Relaxed point defects in LuYO3 (P63/mmc)

Each is one defect in a periodic cell, named by the atoms that it adds and removes. Nearby atoms may have rearranged, and its site needn't be the most stable one. Unless it was free, the lattice is the bulk crystal's, which may come from another functional.

Lu in place of one O atom (Lu15O41Y14, charge -3, atomic moments summing to 1.2 μB), loosely relaxed in r2SCAN:
70
Lattice="7.2953 6.3179 0 -1.8238 9.4769 0 0 0 12.6936" pbc="T T T"
Y 3.639 6.306 0.249
Y 1.828 9.482 0.26
Y 3.684 12.641 0.304
Y 5.444 15.708 0.316
O 3.758 8.535 0.828
O 1.732 11.67 0.898
O 1.64 5.154 1.021
O 0.074 8.251 1.006
O 5.41 5.242 1.062
O 5.691 11.663 1.072
Lu -0.072 3.853 1.555
O 3.536 6.516 2.671
O 2.043 9.541 2.732
O 3.547 12.568 2.823
O 5.443 15.287 2.949
Lu 3.954 8.55 3.047
Lu 1.508 11.696 3.101
Lu 0.195 8.533 3.207
O 1.345 3.301 3.263
Lu 5.218 5.241 3.278
Lu 1.926 5.352 3.287
O 5.793 9.754 3.27
Lu 5.429 11.852 3.321
Lu -0.056 1.577 3.44
O 0.059 6.392 3.626
O 3.562 8.453 5.26
O 1.85 11.529 5.298
O 1.956 5.338 5.422
O 0.017 8.57 5.421
O 5.35 11.642 5.426
O -0.021 1.958 5.486
O 5.456 5.2 5.512
Y 0.031 6.379 6.148
Y 1.836 3.141 6.164
Y 5.426 9.45 6.19
Y 1.811 9.494 6.496
Y 3.617 6.283 6.617
Y 3.652 12.591 6.598
Y 5.462 15.776 6.644
O 0.049 4.256 7.318
O 5.416 7.493 7.331
O 3.715 10.42 7.333
O 3.523 4.045 7.354
O 1.73 7.347 7.383
O -0.012 10.69 7.368
O 5.627 13.605 7.378
O 3.643 6.133 9.094
O 7.202 6.283 9.133
O 3.718 12.562 9.144
O 1.667 9.551 9.24
Lu 3.736 4.093 9.514
Lu 0.121 4.305 9.468
Lu 5.317 7.408 9.497
Lu 3.635 10.325 9.509
Lu -0.125 10.496 9.519
Lu 2.032 7.459 9.587
Lu 5.459 13.675 9.553
O 5.666 9.573 9.706
O 1.865 3.127 9.85
O 0.023 6.381 9.926
O 3.789 4.328 11.664
O 5.594 7.143 11.651
O -0.045 10.34 11.694
O 3.538 10.764 11.651
O 5.362 13.742 11.731
O 0.008 4.096 11.826
O 1.926 7.335 11.757
Y 5.229 9.293 12.09
Y 2.044 3.038 12.235
Y 0.009 6.414 12.364

Lu in place of one O atom (Lu15O41Y14, charge +2, atomic moments summing to 0.5 μB), relaxed in r2SCAN:
70
Lattice="7.2953 6.3179 0 -1.8238 9.4769 0 0 0 12.6936" pbc="T T T"
Y 1.812 9.485 0.146
Y 3.726 6.307 0.248
Y 3.661 12.638 0.225
Y 5.479 15.712 0.216
O 0.052 8.264 0.912
O 3.7 8.516 0.93
O 1.715 11.651 0.899
O 1.806 5.213 1.022
O 5.525 5.224 1.05
O 5.503 11.43 1.03
Lu 0.056 4.202 1.568
O 3.88 6.37 2.868
O -1.703 9.321 2.873
O 1.783 9.603 2.884
O 3.467 12.63 2.868
Lu 0.144 8.221 3.111
Lu 3.599 8.469 3.127
Lu 1.583 11.686 3.081
O 1.503 3.319 3.21
O -0.101 5.977 3.154
Lu 5.562 5.214 3.267
O 5.557 9.492 3.312
Lu -0.059 1.868 3.395
Lu 2.026 5.512 3.359
Lu 5.222 11.58 3.355
O -0.045 8.441 5.289
O 3.613 8.379 5.316
O 1.824 11.603 5.265
O 1.919 5.321 5.435
O 5.358 11.632 5.435
O 0.006 1.984 5.463
O 5.489 5.261 5.459
Y 1.842 3.158 6.269
Y -0.006 6.334 6.268
Y 5.431 9.449 6.255
Y 1.801 9.473 6.301
Y 3.645 6.345 6.585
Y -1.804 9.453 6.596
Y 3.625 12.623 6.577
O 1.709 7.394 7.344
O 3.655 10.425 7.325
O 0.076 10.604 7.347
O 3.544 4.146 7.365
O -0.007 4.213 7.4
O 5.469 7.499 7.39
O 5.588 13.617 7.379
O 3.671 6.32 9.186
O 3.65 12.636 9.176
O 5.469 15.763 9.205
Lu 0.002 4.19 9.539
Lu 3.68 4.231 9.512
Lu 5.487 7.342 9.549
Lu 1.857 7.378 9.498
O 1.816 9.465 9.466
Lu 0.001 10.492 9.5
Lu 3.616 10.533 9.481
Lu 5.465 13.67 9.525
O 1.847 3.147 9.839
O 0.024 6.298 9.868
O 5.456 9.473 9.86
O 3.806 4.299 11.668
O 5.51 7.247 11.724
O 2 7.385 11.672
O -0.066 10.391 11.681
O 3.516 10.657 11.652
O 5.397 13.714 11.692
O 0.023 4.164 11.879
Y 2.043 3.061 12.232
Y 0.068 6.498 12.27
Y 5.247 9.412 12.289

Lu in place of one O atom (Lu15O41Y14, charge +4, atomic moments summing to 0.5 μB), loosely relaxed in r2SCAN:
70
Lattice="7.2953 6.3179 0 -1.8238 9.4769 0 0 0 12.6936" pbc="T T T"
Y 3.678 6.326 0.233
Y 3.659 12.651 0.237
Y 5.447 15.684 0.177
O 0.112 8.325 0.892
O 3.614 8.583 0.896
O 1.722 11.534 0.898
O 1.751 5.17 1.011
O 5.567 11.525 1.021
O 5.472 5.247 1.065
Lu -0.002 4.106 1.477
O -1.759 9.389 2.818
O 3.719 6.424 2.854
O 3.513 12.637 2.89
O 1.57 3.209 3.062
Lu 0.057 8.297 3.085
Lu 3.736 8.531 3.079
O 5.704 9.547 3.071
Lu 1.67 11.586 3.082
O 0.014 6.102 3.159
Lu 5.482 5.265 3.255
Lu 1.982 5.325 3.355
O 1.829 9.472 3.354
Lu 5.323 11.655 3.357
Lu -0.009 1.889 3.529
O -0.123 8.405 5.257
O 3.758 8.36 5.257
O 1.805 11.697 5.259
O 1.902 5.293 5.427
O 5.502 5.282 5.436
O 5.387 11.579 5.429
O 0.023 2.026 5.539
Y 1.81 9.479 6.054
Y -0.003 6.334 6.292
Y 1.876 3.161 6.397
Y 5.437 9.458 6.395
Y 3.673 6.367 6.569
Y -1.792 9.422 6.637
Y 3.621 12.631 6.564
O 1.73 7.469 7.3
O 3.565 10.399 7.289
O 3.583 4.191 7.372
O 5.482 7.473 7.422
O 0.153 10.541 7.351
O 5.588 13.595 7.391
O 0.004 4.227 7.454
O 3.65 6.342 9.21
O 3.643 12.618 9.163
O 5.466 15.74 9.216
Lu 3.562 10.52 9.427
Lu 3.697 4.251 9.512
Lu 1.818 7.366 9.458
Lu -0.016 10.492 9.493
Lu 5.453 13.641 9.538
Lu -0.007 4.168 9.572
Lu 5.478 7.327 9.57
O 1.87 3.158 9.83
O 5.409 9.474 9.828
O 0.006 6.262 9.917
O 1.775 9.447 9.853
O 3.555 10.744 11.608
O 3.831 4.297 11.683
O 1.994 7.289 11.652
O -0.188 10.466 11.692
O 5.392 13.745 11.724
O 5.492 7.285 11.766
O -0.005 4.02 11.947
Y 2.111 3.092 12.226
Y 5.163 9.444 12.224
Y 0.052 6.493 12.313
Y 1.781 9.472 12.461

Y in place of one O atom (Lu14O41Y15, charge +1), relaxed in r2SCAN:
70
Lattice="7.2953 6.3179 0 -1.8238 9.4769 0 0 0 12.6936" pbc="T T T"
Y 3.697 6.363 0.302
Y 1.729 9.469 0.267
Y 3.618 12.692 0.282
O -0.164 8.275 0.877
O 3.71 8.562 0.919
O 1.85 5.129 1.042
O 5.63 5.374 1.026
O 5.458 11.55 1.003
O 1.715 11.621 0.958
Y -0.066 4.236 1.605
O 3.778 6.519 2.821
O 1.678 9.301 2.774
O 3.358 12.775 2.832
Lu -0.098 8.101 3.085
Lu 3.761 8.685 3.12
O 5.806 9.552 3.104
Lu 5.503 5.337 3.225
O 0.109 5.914 3.173
Lu 1.747 11.431 3.155
Lu 0.124 1.918 3.343
Lu 5.072 11.749 3.349
O 1.797 3.215 3.405
Lu 2.116 5.319 3.361
O -1.748 9.362 3.682
O 0.173 8.319 5.268
O 3.657 8.342 5.316
O -0.004 2.119 5.415
O 5.326 5.183 5.425
O 1.854 11.505 5.362
O 5.375 11.639 5.441
O 1.942 5.319 5.451
Y -1.784 9.405 6.123
Y 1.856 3.13 6.219
Y 0.028 6.299 6.258
Y 5.457 9.464 6.26
Y 1.834 9.407 6.41
Y 3.664 6.306 6.596
Y 3.608 12.605 6.562
O 5.581 7.403 7.334
O -0.052 10.515 7.296
O 5.592 13.758 7.307
O 3.515 4.104 7.403
O -0.004 4.214 7.422
O 1.733 7.325 7.404
O 3.706 10.406 7.352
O 3.664 12.658 9.126
O 3.686 6.326 9.191
O 1.805 9.472 9.317
Lu 5.486 13.687 9.438
Lu 0.011 4.199 9.547
Lu 3.694 4.24 9.543
Lu 1.876 7.388 9.547
Lu 5.493 7.381 9.468
Lu -0.009 10.516 9.45
Lu 3.592 10.569 9.49
O 5.434 9.51 9.823
O 5.465 15.777 9.762
O 1.854 3.162 9.853
O 0.031 6.311 9.853
O 0.053 10.421 11.648
O 3.444 10.673 11.645
O 5.314 13.59 11.606
O 3.815 4.328 11.705
O 5.358 7.325 11.651
O 1.929 7.399 11.73
O -0.028 4.158 11.874
Y 5.166 9.467 12.242
Y 2.057 3.074 12.302
Y -0.024 6.484 12.265
Y 5.418 15.724 12.428

Y in place of one O atom (Lu14O41Y15, charge +3), relaxed in r2SCAN:
70
Lattice="7.2953 6.3179 0 -1.8238 9.4769 0 0 0 12.6936" pbc="T T T"
Y 5.441 15.725 0.045
Y 1.794 9.483 0.135
Y 3.695 6.314 0.25
Y 3.658 12.662 0.208
O -0.018 8.299 0.927
O 3.707 8.531 0.916
O 1.738 11.636 0.923
O 1.767 5.207 1.023
O 5.505 11.515 1.033
O 5.536 5.266 1.072
Y -0.008 4.127 1.491
O 3.714 6.439 2.845
O 1.833 9.476 2.907
O 3.474 12.643 2.937
Lu 0.06 8.299 3.122
Lu 3.747 8.542 3.105
Lu 1.645 11.595 3.107
O 1.606 3.27 3.212
O -0.002 6.125 3.206
O -1.782 9.29 3.202
O 5.66 9.594 3.22
Lu 5.436 5.255 3.273
Lu -0.012 1.878 3.411
Lu 1.973 5.374 3.366
Lu 5.3 11.695 3.363
O 0.04 8.41 5.298
O 3.647 8.373 5.28
O 1.829 11.572 5.284
O 1.917 5.31 5.435
O 5.388 11.622 5.434
O 0.004 2.031 5.458
O 5.421 5.239 5.457
Y 1.85 3.141 6.303
Y 0.014 6.329 6.297
Y 1.823 9.455 6.333
Y 5.449 9.46 6.298
Y -1.802 9.437 6.49
Y 3.652 6.33 6.596
Y 3.618 12.618 6.564
O 3.67 10.423 7.32
O 0.047 10.574 7.324
O 5.584 13.647 7.346
O 3.544 4.131 7.374
O 0 4.209 7.419
O 1.729 7.376 7.36
O 5.497 7.468 7.36
O 3.671 6.318 9.18
O 3.654 12.639 9.167
O 5.475 15.755 9.302
O 1.815 9.458 9.43
Lu 0.005 4.182 9.55
Lu 3.689 4.233 9.516
Lu 5.488 7.34 9.505
Lu 1.859 7.372 9.513
Lu 0.004 10.493 9.472
Lu 3.604 10.541 9.467
Lu 5.477 13.658 9.492
O 1.857 3.148 9.845
O 5.44 9.473 9.835
O 0.029 6.284 9.884
O 3.491 10.663 11.642
O 3.807 4.308 11.686
O 5.455 7.247 11.686
O 1.971 7.397 11.699
O -0.037 10.391 11.663
O 5.373 13.7 11.667
O -0.006 4.11 11.891
Y 2.077 3.045 12.225
Y 5.193 9.397 12.214
Y 0.04 6.509 12.289

Y in place of one O atom (Lu14O41Y15, charge +5), loosely relaxed in r2SCAN:
70
Lattice="7.2953 6.3179 0 -1.8238 9.4769 0 0 0 12.6936" pbc="T T T"
Y 1.764 9.493 0.008
Y 5.439 15.607 0.098
Y 3.698 6.35 0.222
Y 3.66 12.66 0.225
O 0.049 8.27 0.888
O 3.674 8.574 0.908
O 1.724 11.63 0.923
O 1.756 5.192 0.95
O 5.53 11.493 0.982
O 5.478 5.241 1.055
Y -0.001 4.109 1.459
O -1.754 9.486 2.737
O 3.718 6.411 2.86
O 3.531 12.649 2.942
O 1.544 3.168 2.991
O 1.81 9.464 3.034
O 5.747 9.471 3.002
O 0.001 6.073 3.123
Lu 0.024 8.3 3.08
Lu 3.73 8.514 3.095
Lu 1.683 11.587 3.104
Lu 5.508 5.287 3.237
Lu 1.99 5.308 3.344
Lu 5.307 11.61 3.353
Lu 0.013 1.889 3.662
O -0.097 8.442 5.243
O 3.722 8.417 5.265
O 1.752 11.643 5.27
O 1.897 5.265 5.403
O 5.532 5.326 5.416
O 5.404 11.554 5.415
O 0.016 2.055 5.637
Y 1.782 9.484 6.209
Y 0.008 6.331 6.274
Y 1.88 3.164 6.462
Y 3.675 6.379 6.54
Y 5.418 9.477 6.456
Y 3.636 12.644 6.531
Y -1.802 9.432 6.687
O 3.618 4.219 7.34
O 1.727 7.422 7.3
O 3.569 10.445 7.295
O 5.467 7.471 7.44
O 0.111 10.559 7.409
O 5.6 13.59 7.372
O 0.003 4.248 7.477
O 3.661 12.635 9.143
O 3.657 6.359 9.238
O 5.451 15.714 9.258
Lu 3.527 10.543 9.432
Lu 3.724 4.272 9.477
Lu 1.814 7.352 9.469
Lu 5.485 13.606 9.517
Lu 0 4.126 9.572
Lu 5.478 7.336 9.59
Lu -0.037 10.481 9.559
O 1.753 9.436 9.656
O 1.909 3.165 9.83
O 5.375 9.497 9.828
O 0.028 6.203 9.965
O 3.883 4.348 11.646
O 3.439 10.739 11.611
O 1.991 7.377 11.673
O 5.4 13.708 11.703
O 5.533 7.325 11.801
O -0.158 10.483 11.778
O -0.005 3.802 12
Y 2.186 3.141 12.189
Y 5.09 9.495 12.185
Y 0.091 6.499 12.303

Y in place of one O atom (Lu14O41Y15, charge -1), loosely relaxed in r2SCAN:
70
Lattice="7.2953 6.3179 0 -1.8238 9.4769 0 0 0 12.6936" pbc="T T T"
Y 1.819 3.151 0.224
Y -0.01 6.317 0.239
Y 3.67 6.319 0.24
Y 5.475 9.529 0.226
Y 1.854 9.438 0.262
Y 3.6 12.612 0.255
O 1.832 5.265 0.933
O -0.021 2.039 1.048
O 5.626 5.326 1.017
O 3.738 8.409 0.982
O -0.13 8.499 1.017
O 1.762 11.52 0.98
O 5.439 11.648 0.987
Y 0.015 0.056 1.914
O 1.875 3.246 2.803
O 0.049 6.24 2.768
O 3.588 6.29 2.777
O 2.01 9.337 2.841
O 5.443 9.728 2.911
O 3.429 12.519 2.86
Lu 1.827 5.271 3.189
Lu 3.876 8.346 3.227
Lu 1.648 11.399 3.227
Lu 5.406 11.83 3.229
Lu -0.021 2.508 3.428
Lu 5.197 5.069 3.426
Lu 0.296 8.25 3.426
O 1.831 5.272 5.378
O 3.647 8.425 5.408
O 1.83 11.57 5.413
O 5.461 11.594 5.417
O -0.002 2.32 5.477
O 5.288 5.156 5.477
O 0.184 8.323 5.476
Y 0.004 0.009 6.009
Y 1.829 3.178 6.522
Y 0.017 6.306 6.535
Y 3.628 6.312 6.535
Y 1.852 9.457 6.541
Y 5.472 9.514 6.521
Y 3.615 12.617 6.545
O 5.549 7.329 7.297
O -0.079 10.494 7.307
O 5.479 13.784 7.29
O 0.015 4.239 7.435
O 3.608 4.207 7.437
O 1.844 7.35 7.438
O 3.652 10.52 7.416
O 1.839 9.474 9.328
O 5.469 9.493 9.348
O 3.635 12.62 9.295
O 1.835 3.165 9.409
O 0.011 6.312 9.368
O 3.647 6.321 9.369
Lu 5.45 7.396 9.432
Lu 0.033 10.544 9.446
Lu 5.469 13.641 9.419
Lu 0.004 4.212 9.625
Lu 3.656 4.218 9.628
Lu 1.827 7.374 9.631
Lu 3.648 10.531 9.63
O 5.472 15.778 9.695
O 5.431 7.403 11.601
O 0.039 10.54 11.613
O 5.455 13.587 11.586
O -0.012 4.193 11.77
O 3.701 4.224 11.775
O 1.803 7.4 11.776
O 3.637 10.533 11.769
Y 5.462 15.744 11.922

Y in place of one O atom (Lu14O41Y15, charge -3, atomic moments summing to 2.3 μB), loosely relaxed in r2SCAN:
70
Lattice="7.2953 6.3179 0 -1.8238 9.4769 0 0 0 12.6936" pbc="T T T"
Y 3.637 6.308 0.251
Y 1.832 9.483 0.257
Y 3.673 12.65 0.293
Y 5.446 15.7 0.308
O 3.772 8.54 0.835
O 1.726 11.669 0.901
O 1.684 5.174 1.009
O 0.072 8.257 0.995
O 5.41 5.248 1.062
O 5.651 11.688 1.057
Y -0.06 3.884 1.571
O 3.539 6.513 2.683
O 2.041 9.534 2.729
O 3.54 12.57 2.841
O 5.454 15.271 2.954
Lu 3.939 8.541 3.063
Lu 1.539 11.675 3.11
Lu 0.19 8.515 3.206
O 1.37 3.268 3.31
Lu 1.949 5.336 3.298
Lu 5.228 5.255 3.284
O 5.761 9.731 3.332
Lu 5.418 11.845 3.321
Lu -0.051 1.584 3.455
O 0.065 6.361 3.594
O 3.551 8.445 5.267
O 1.869 11.522 5.31
O 1.957 5.341 5.425
O 0.02 8.554 5.42
O 5.351 11.653 5.427
O -0.035 1.961 5.5
O 5.453 5.202 5.519
Y 1.836 3.135 6.146
Y 0.03 6.373 6.153
Y 5.419 9.453 6.177
Y 1.807 9.488 6.507
Y 3.616 6.281 6.624
Y 3.645 12.589 6.594
Y 5.456 15.775 6.644
O 0.049 4.262 7.312
O 5.411 7.497 7.335
O 3.719 10.418 7.332
O 3.516 4.046 7.351
O 1.729 7.339 7.389
O -0.016 10.689 7.36
O 5.627 13.606 7.377
O 3.646 6.134 9.1
O 7.201 6.285 9.13
O 3.714 12.564 9.139
O 1.668 9.55 9.214
Lu 3.731 4.093 9.51
Lu 0.119 4.312 9.458
Lu 5.32 7.412 9.5
Lu 3.633 10.328 9.502
Lu -0.124 10.497 9.513
Lu 5.457 13.677 9.542
Lu 2.033 7.462 9.588
O 5.662 9.579 9.701
O 1.857 3.129 9.84
O 0.026 6.389 9.922
O 3.528 10.76 11.644
O 3.799 4.335 11.658
O 5.613 7.16 11.655
O -0.042 10.336 11.686
O 5.358 13.747 11.719
O -0.002 4.112 11.818
O 1.924 7.349 11.757
Y 5.228 9.308 12.085
Y 2.046 3.039 12.227
Y 0.002 6.429 12.349

Y in place of one O atom (Lu14O41Y15, charge +2, atomic moments summing to 0.5 μB), loosely relaxed in r2SCAN:
70
Lattice="7.2953 6.3179 0 -1.8238 9.4769 0 0 0 12.6936" pbc="T T T"
Y 1.743 9.488 0.247
Y 3.693 6.366 0.286
Y 3.648 12.7 0.272
O -0.153 8.288 0.89
O 3.708 8.568 0.928
O 1.807 5.158 1.029
O 5.622 5.377 1.044
O 5.478 11.513 1.007
O 1.75 11.65 0.961
Y -0.034 4.169 1.532
O 3.691 6.499 2.82
O 1.699 9.37 2.781
O 3.487 12.783 2.857
O 0.005 6.007 3.133
Lu -0.027 8.199 3.081
Lu 3.728 8.651 3.127
O 5.787 9.524 3.12
Lu 5.424 5.354 3.233
Lu 1.788 11.512 3.151
Lu 0.114 1.876 3.344
O 1.753 3.232 3.3
Lu 2.012 5.349 3.367
Lu 5.168 11.632 3.366
O -1.779 9.282 3.644
O 0.166 8.315 5.269
O 3.658 8.347 5.315
O 1.843 11.526 5.35
O 0.001 2.098 5.403
O 5.322 5.178 5.424
O 1.91 5.307 5.448
O 5.398 11.636 5.445
Y -1.793 9.396 6.146
Y 1.846 3.123 6.259
Y 0.031 6.307 6.312
Y 5.464 9.445 6.299
Y 1.831 9.416 6.422
Y 3.657 6.303 6.601
Y 3.603 12.609 6.571
O 5.583 7.393 7.334
O 3.704 10.414 7.34
O -0.058 10.511 7.298
O 5.587 13.755 7.318
O 3.515 4.108 7.401
O -0.003 4.197 7.432
O 1.737 7.328 7.403
O 3.665 12.658 9.125
O 3.685 6.328 9.184
O 1.806 9.472 9.301
Lu 3.7 4.245 9.539
Lu 1.879 7.39 9.549
Lu 5.494 7.374 9.473
Lu -0.008 10.509 9.453
Lu 3.592 10.568 9.481
Lu 5.487 13.681 9.455
Lu 0.014 4.191 9.559
O 5.432 9.505 9.82
O 5.467 15.772 9.772
O 1.865 3.157 9.854
O 0.037 6.303 9.861
O 3.44 10.675 11.641
O 5.33 13.593 11.625
O 3.825 4.334 11.706
O 5.352 7.318 11.656
O 1.934 7.417 11.732
O 0.064 10.421 11.652
O -0.017 4.131 11.881
Y 5.152 9.459 12.226
Y 2.092 3.065 12.273
Y -0.004 6.492 12.278
Y 5.419 15.734 12.435

Y in place of one O atom (Lu14O41Y15, charge +4, atomic moments summing to 0.5 μB), loosely relaxed in r2SCAN:
70
Lattice="7.2953 6.3179 0 -1.8238 9.4769 0 0 0 12.6936" pbc="T T T"
Y 3.683 6.329 0.24
Y 3.654 12.648 0.245
Y 5.45 15.702 0.183
O 0.107 8.317 0.886
O 3.618 8.588 0.894
O 1.715 11.539 0.896
O 1.792 5.151 1.009
O 5.529 11.507 1.021
O 5.479 5.25 1.066
Y 0.001 4.099 1.48
O -1.752 9.376 2.833
O 3.728 6.432 2.857
O 3.504 12.644 2.894
O 1.584 3.208 3.12
O 0.014 6.082 3.141
Lu 0.062 8.283 3.08
Lu 3.739 8.538 3.079
O 5.694 9.549 3.128
Lu 1.67 11.582 3.082
Lu 5.483 5.268 3.259
O 1.824 9.468 3.347
Lu 1.998 5.33 3.362
Lu 5.307 11.66 3.365
Lu -0.01 1.88 3.531
O -0.122 8.395 5.254
O 3.748 8.357 5.26
O 1.811 11.693 5.26
O 1.903 5.304 5.43
O 5.501 5.285 5.441
O 5.385 11.589 5.435
O 0.024 2.013 5.542
Y 1.81 9.475 6.05
Y -0.004 6.337 6.304
Y 1.876 3.159 6.387
Y 5.434 9.456 6.385
Y 3.671 6.372 6.578
Y -1.791 9.422 6.645
Y 3.615 12.631 6.564
O 1.727 7.473 7.304
O 3.568 10.395 7.287
O 0.155 10.541 7.348
O 0.002 4.224 7.443
O 3.578 4.19 7.369
O 5.483 7.478 7.423
O 5.585 13.596 7.394
O 3.652 6.345 9.2
O 3.642 12.621 9.156
O 5.464 15.74 9.217
Lu 3.558 10.524 9.424
Lu 3.698 4.255 9.508
Lu 1.82 7.369 9.458
Lu -0.019 10.493 9.489
Lu 5.45 13.642 9.54
Lu -0.006 4.166 9.558
Lu 5.481 7.331 9.573
O 1.875 3.159 9.825
O 5.404 9.479 9.827
O 0.006 6.266 9.905
O 1.774 9.449 9.851
O 1.991 7.288 11.65
O 3.549 10.743 11.604
O 3.836 4.295 11.676
O -0.183 10.468 11.686
O 5.399 13.753 11.727
O 5.49 7.289 11.764
O -0.003 4.042 11.911
Y 2.107 3.101 12.216
Y 5.168 9.454 12.219
Y 0.054 6.489 12.293
Y 1.78 9.474 12.464
